Relaxed surfaces of RuSi (P213)

Miller indices refer to the conventional cell with roughly a = 4.7 Å. A slab's termination, or an adsorbate's site, needn't be the most stable one. Unless it was free, the lattice is the bulk crystal's, which may come from another functional.

A (302) slab (32 Ru and 32 Si atoms), relaxed in r2SCAN:
64
Lattice="4.7052 0 0 0 16.965 0 0 0 24.6971" pbc="T T F"
Si 1.86 0.669 7.325
Si 2.829 3.329 7.449
Ru 4.183 1.384 7.744
Ru 2.856 5.709 7.916
Ru 0.504 4.011 7.984
Ru 1.789 8.489 8.026
Si 0.464 6.431 8.196
Si 4.272 9.287 8.356
Si 1.859 10.879 8.494
Si 2.85 13.783 8.618
Ru 4.117 11.744 8.915
Ru 2.838 16.136 9.028
Ru 0.533 14.396 9.226
Ru 1.805 1.857 9.383
Si 0.433 16.784 9.412
Si 4.28 2.66 9.727
Si 1.951 4.456 9.808
Si 2.748 7.209 9.833
Ru 4.199 5.335 10.262
Ru 2.89 9.583 10.314
Ru 0.563 7.967 10.539
Ru 1.803 12.204 10.509
Si 0.402 10.337 10.891
Si 4.284 13.074 10.911
Si 1.949 14.925 11.067
Si 2.76 0.695 11.222
Ru 4.193 15.804 11.515
Ru 2.933 3.123 11.633
Ru 1.825 5.744 11.846
Ru 0.57 1.469 11.922
Si 0.433 3.864 12.246
Si 4.306 6.641 12.28
Si 1.954 8.366 12.417
Si 2.786 11.144 12.451
Ru 2.923 13.539 12.775
Ru 4.178 9.263 12.851
Ru 0.58 11.885 13.065
Ru 1.84 16.168 13.183
Si 0.408 14.313 13.475
Si 4.301 0.083 13.63
Si 1.932 1.934 13.786
Si 2.754 4.671 13.806
Ru 4.155 2.804 14.188
Ru 2.916 7.041 14.158
Ru 0.537 5.424 14.383
Ru 1.846 9.673 14.435
Si 0.395 7.799 14.864
Si 4.304 10.552 14.889
Si 1.928 12.348 14.97
Ru 4.157 13.15 15.314
Si 2.786 15.189 15.285
Ru 2.885 0.612 15.471
Ru 0.485 15.837 15.669
Ru 1.764 3.264 15.782
Si 0.498 1.224 16.079
Si 4.212 4.128 16.203
Si 1.919 5.72 16.341
Si 2.817 8.576 16.501
Ru 4.142 6.518 16.671
Ru 2.857 10.997 16.713
Ru 0.504 9.298 16.781
Ru 1.831 13.623 16.953
Si 0.476 11.679 17.248
Si 4.213 14.339 17.373

A (320) slab (32 Ru and 32 Si atoms), relaxed in r2SCAN:
64
Lattice="4.7052 0 0 0 16.965 0 0 0 25.7409" pbc="T T F"
Si 2.823 2.003 7.584
Si 1.847 6.136 7.59
Ru 0.441 2.436 8.14
Ru 4.183 6.582 8.247
Ru 1.96 0.04 8.572
Ru 2.836 4.106 8.668
Si 2.832 8.503 8.663
Si 1.85 12.514 8.779
Si 4.331 0.444 9.144
Si 0.43 4.513 9.301
Ru 0.526 8.918 9.436
Ru 4.182 13.15 9.399
Si 2.78 15.07 9.732
Ru 1.796 6.429 9.945
Ru 2.836 10.588 9.863
Si 1.927 2.078 10.008
Si 0.407 11.06 10.496
Si 4.27 7.037 10.569
Ru 0.573 15.54 10.703
Ru 4.157 2.763 10.774
Ru 2.935 0.162 11.143
Ru 1.769 12.983 11.1
Si 2.764 4.621 11.185
Si 1.95 8.626 11.308
Si 4.244 13.609 11.714
Si 0.432 0.589 12
Ru 4.173 9.267 12.044
Ru 0.579 5.066 12.092
Si 2.765 11.148 12.345
Ru 1.801 2.481 12.401
Ru 2.932 6.688 12.491
Si 1.951 15.136 12.575
Si 4.304 3.134 13.166
Ru 0.579 11.582 13.25
Ru 4.153 15.789 13.34
Si 0.412 7.122 13.396
Ru 2.931 13.204 13.649
Si 2.784 0.716 13.741
Ru 1.82 9.003 13.697
Si 1.892 4.661 14.027
Si 4.302 9.644 14.433
Ru 0.582 1.143 14.598
Ru 4.121 5.287 14.641
Si 0.411 13.649 14.556
Ru 2.925 2.73 15.038
Ru 1.805 15.507 14.967
Si 2.76 7.21 15.244
Si 1.917 11.233 15.172
Si 4.279 16.192 15.732
Ru 4.149 11.841 15.796
Ru 0.484 7.682 15.878
Si 0.427 3.2 16.009
Ru 1.829 5.12 16.342
Ru 2.878 9.352 16.305
Si 2.783 13.757 16.44
Si 1.978 0.861 16.597
Si 4.203 5.756 16.962
Si 0.479 9.767 17.078
Ru 0.483 14.164 17.073
Ru 4.312 1.265 17.169
Ru 1.831 11.688 17.494
Ru 2.794 15.834 17.601
Si 4.2 12.134 18.151
Si 0.47 16.267 18.157

A (301) slab (28 Ru and 28 Si atoms), relaxed in r2SCAN with the first 21 atoms held:
56
Lattice="4.7052 0 0 0 14.8793 0 0 0 24.587" pbc="T T F"
Si 2.764 6.919 10.421
Si 0.412 10.192 10.644
Ru 0.568 7.799 10.879
Si 1.941 4.203 11.127
Ru 1.785 1.513 11.264
Ru 4.137 5.182 11.289
Si 4.293 2.492 11.425
Ru 2.921 13.776 11.674
Si 2.764 11.383 11.909
Si 0.412 14.656 12.132
Ru 0.568 12.263 12.367
Si 1.941 8.667 12.615
Ru 1.785 5.977 12.752
Ru 4.137 9.646 12.777
Si 4.293 6.956 12.913
Ru 2.921 3.361 13.162
Si 2.764 0.967 13.397
Si 0.412 4.241 13.62
Ru 0.568 1.847 13.855
Si 1.941 13.131 14.103
Ru 1.785 10.441 14.24
Ru 2.786 0.531 7.498
Si 2.833 12.977 7.572
Si 0.428 1.238 7.74
Ru 0.501 13.713 7.972
Si 1.843 10.09 8.185
Ru 1.785 7.647 8.339
Ru 4.101 11.039 8.362
Si 4.274 8.53 8.451
Si 2.808 2.52 8.868
Ru 2.824 4.936 8.926
Si 0.445 5.688 9.022
Ru 0.522 3.263 9.381
Si 1.911 14.651 9.619
Ru 1.792 11.921 9.781
Ru 4.151 0.698 9.876
Si 4.264 12.841 9.947
Ru 2.887 9.324 10.261
Ru 4.154 14.124 14.265
Si 4.272 11.392 14.451
Ru 2.88 7.813 14.63
Si 2.735 5.381 14.93
Si 0.369 8.723 15.11
Ru 0.468 6.294 15.217
Ru 1.766 0.109 15.702
Ru 4.134 3.557 15.74
Si 1.888 2.627 15.767
Si 4.193 1.064 15.893
Ru 2.862 12.333 16.102
Si 2.825 9.928 16.509
Si 0.489 13.102 16.494
Ru 0.496 10.687 16.611
Si 1.944 7.152 16.973
Ru 1.813 4.715 17.078
Si 4.122 5.464 17.248
Ru 4.167 7.977 17.175

A (310) slab (28 Ru and 28 Si atoms), relaxed in r2SCAN:
56
Lattice="4.7052 0 0 0 14.8793 0 0 0 26.1004" pbc="T T F"
Si 2.786 0.797 7.567
Ru 2.009 13.503 8.058
Ru 0.423 1.028 8.222
Si 1.798 4.717 8.564
Si 4.341 13.731 8.706
Si 2.816 11.338 8.864
Ru 2.815 2.568 9.116
Ru 4.136 5.125 9.322
Ru 1.97 9.16 9.462
Ru 0.492 11.604 9.709
Si 0.389 2.802 9.847
Si 1.922 0.254 9.938
Si 2.765 6.949 10.039
Si 4.329 9.385 10.129
Ru 2.935 13.013 10.619
Ru 4.137 0.737 10.852
Ru 1.729 4.528 10.918
Ru 0.57 7.12 11.125
Si 1.974 10.684 11.362
Si 0.437 13.17 11.517
Si 2.736 2.445 11.653
Si 4.212 4.988 11.671
Ru 2.933 8.525 11.967
Ru 4.155 11.114 12.327
Ru 1.781 0.05 12.363
Ru 0.561 2.627 12.661
Si 1.924 6.225 12.846
Si 0.439 8.72 12.898
Si 2.791 12.855 13.202
Si 4.276 0.471 13.254
Ru 2.913 4.069 13.439
Ru 4.134 6.646 13.737
Ru 1.803 10.461 13.773
Ru 0.58 13.05 14.133
Si 1.859 1.708 14.429
Si 0.383 4.25 14.447
Si 2.789 8.405 14.583
Si 4.327 10.891 14.738
Ru 2.922 14.455 14.975
Ru 4.081 2.168 15.182
Ru 1.784 5.959 15.248
Ru 0.582 8.562 15.481
Si 1.977 12.19 15.971
Si 0.412 14.626 16.061
Si 4.275 6.442 16.162
Si 2.742 3.893 16.253
Ru 2.844 9.971 16.391
Ru 4.322 12.415 16.639
Ru 1.784 1.571 16.778
Ru 0.462 4.128 16.985
Si 0.463 10.237 17.236
Si 1.989 7.844 17.395
Si 4.151 1.979 17.536
Ru 2.776 5.668 17.878
Ru 4.362 8.072 18.043
Si 0.433 5.899 18.533
